Relaxed surfaces of Ba3Cu4As4 (C2/m)

Miller indices refer to the conventional cell with roughly a = 25.4 Å, b = 4.3 Å, c = 4.9 Å, beta = 98.2°. A slab's termination, or an adsorbate's site, needn't be the most stable one. Unless it was free, the lattice is the bulk crystal's, which may come from another functional.

A (100) slab with OH added as an adsorbate (8 As, 6 Ba, 8 Cu, 1 H and 1 O atoms), relaxed in RPBE with the first 11 atoms held:
24
Lattice="6.6017 0 0 0.8562 6.5459 0 0 0 28.6176" pbc="T T F"
Ba 7.427 6.51 6.795
As 0.431 3.274 7.948
As 4.159 6.544 7.946
Cu 1.881 1.649 9.002
Cu 5.541 4.862 9.017
Ba 5.139 1.668 10.403
Ba 2.32 4.879 10.413
As 1.889 1.659 11.51
As 5.642 4.95 11.516
Cu 6.891 3.151 12.72
Cu 4.03 6.435 12.722
Cu 0.707 0.619 13.358
Cu 4.452 3.908 13.366
As 5.683 2.091 14.568
As 2.824 5.374 14.57
Ba 2.431 2.152 15.709
Ba 6.181 5.403 15.724
Cu 5.766 2.162 17.053
Cu 2.864 5.409 17.057
As 0.577 0.506 17.999
As 4.3 3.774 17.998
Ba 3.88 0.522 19.878
O 3.858 0.531 22.095
H 3.849 0.538 23.062

A (100) slab with OH added as an adsorbate (8 As, 6 Ba, 8 Cu, 1 H and 1 O atoms), relaxed in RPBE with the first 11 atoms held:
24
Lattice="6.6017 0 0 0.8562 6.5459 0 0 0 28.6176" pbc="T T F"
Ba 7.427 6.51 6.795
As 0.431 3.274 7.948
As 4.159 6.544 7.946
Cu 1.881 1.649 9.002
Cu 5.541 4.862 9.017
Ba 5.139 1.668 10.403
Ba 2.32 4.879 10.413
As 1.889 1.659 11.51
As 5.642 4.95 11.516
Cu 6.891 3.151 12.72
Cu 4.03 6.435 12.722
Cu 0.7 0.613 13.357
Cu 4.471 3.924 13.398
As 5.677 2.103 14.584
As 2.845 5.367 14.587
Ba 2.378 2.121 15.611
Ba 6.288 5.465 15.693
Cu 5.833 2.127 17.07
Cu 2.817 5.46 17.089
As 4.305 3.78 17.909
As 0.623 0.536 18.282
Ba 3.941 0.705 19.404
O 3.834 3.353 19.878
H 2.911 3.667 19.894

A (100) slab with O2H added as an adsorbate (8 As, 6 Ba, 8 Cu, 1 H and 2 O atoms), relaxed in RPBE with the first 11 atoms held:
25
Lattice="6.6017 0 0 0.8562 6.5459 0 0 0 28.6176" pbc="T T F"
Ba 7.427 6.51 6.795
As 0.431 3.274 7.948
As 4.159 6.544 7.946
Cu 1.881 1.649 9.002
Cu 5.541 4.862 9.017
Ba 5.139 1.668 10.403
Ba 2.32 4.879 10.413
As 1.889 1.659 11.51
As 5.642 4.95 11.516
Cu 6.891 3.151 12.72
Cu 4.03 6.435 12.722
Cu 4.401 3.869 13.334
Cu 0.776 0.676 13.415
As 5.678 2.088 14.564
As 2.823 5.37 14.58
Ba 6.169 5.399 15.55
Ba 2.478 2.18 15.959
Cu 5.918 2.173 17.007
Cu 2.892 5.493 17.039
As 0.364 0.305 18.014
As 4.5 3.89 18.026
O 3.318 2.568 18.342
Ba 3.78 0.644 20.055
O 4.199 1.51 22.081
H 4.338 1.844 22.978

A (100) slab with O2H added as an adsorbate (8 As, 6 Ba, 8 Cu, 1 H and 2 O atoms), relaxed in RPBE with the first 11 atoms held:
25
Lattice="6.6017 0 0 0.8562 6.5459 0 0 0 28.6176" pbc="T T F"
Ba 7.427 6.51 6.795
As 0.431 3.274 7.948
As 4.159 6.544 7.946
Cu 1.881 1.649 9.002
Cu 5.541 4.862 9.017
Ba 5.139 1.668 10.403
Ba 2.32 4.879 10.413
As 1.889 1.659 11.51
As 5.642 4.95 11.516
Cu 6.891 3.151 12.72
Cu 4.03 6.435 12.722
Cu 0.654 0.567 13.318
Cu 4.507 3.96 13.411
As 5.669 2.077 14.553
As 2.811 5.367 14.57
Ba 2.417 2.137 15.531
Ba 6.207 5.441 15.964
Cu 5.785 2.305 16.995
Cu 2.943 5.421 17.03
As 0.71 0.683 18.019
As 4.067 3.584 18.004
O 6.704 6.228 18.343
Ba 3.998 0.391 20.051
O 4.907 0.74 22.072
H 5.262 0.861 22.962

A (100) slab with O2H added as an adsorbate (8 As, 6 Ba, 8 Cu, 1 H and 2 O atoms), relaxed in RPBE with the first 11 atoms held:
25
Lattice="6.6017 0 0 0.8562 6.5459 0 0 0 28.6176" pbc="T T F"
Ba 7.427 6.51 6.795
As 0.431 3.274 7.948
As 4.159 6.544 7.946
Cu 1.881 1.649 9.002
Cu 5.541 4.862 9.017
Ba 5.139 1.668 10.403
Ba 2.32 4.879 10.413
As 1.889 1.659 11.51
As 5.642 4.95 11.516
Cu 6.891 3.151 12.72
Cu 4.03 6.435 12.722
Cu 0.709 0.623 13.361
Cu 4.449 3.905 13.363
As 5.684 2.094 14.572
As 2.822 5.373 14.567
Ba 2.43 2.153 15.72
Ba 6.181 5.405 15.716
Cu 5.761 2.165 17.06
Cu 2.859 5.414 17.051
As 0.571 0.503 18.005
As 4.303 3.79 18
Ba 3.882 0.468 19.848
O 3.924 0.053 22.164
O 4.804 1.265 22.18
H 4.349 1.815 22.843

A (100) slab (8 As, 6 Ba and 8 Cu atoms), relaxed in RPBE with the first 11 atoms held:
22
Lattice="6.6017 0 0 0.8562 6.5459 0 0 0 28.6176" pbc="T T F"
Ba 7.427 6.51 6.795
As 0.431 3.274 7.948
As 4.159 6.544 7.946
Cu 1.881 1.649 9.002
Cu 5.541 4.862 9.017
Ba 5.139 1.668 10.403
Ba 2.32 4.879 10.413
As 1.889 1.659 11.51
As 5.642 4.95 11.516
Cu 6.891 3.151 12.72
Cu 4.03 6.435 12.722
Cu 0.727 0.637 13.394
Cu 4.467 3.921 13.397
As 5.715 2.119 14.602
As 2.868 5.413 14.607
Ba 2.438 2.193 15.705
Ba 6.222 5.405 15.706
Cu 5.819 2.211 17.1
Cu 2.883 5.429 17.112
As 0.596 0.525 18.176
As 4.328 3.799 18.174
Ba 3.945 0.547 19.321
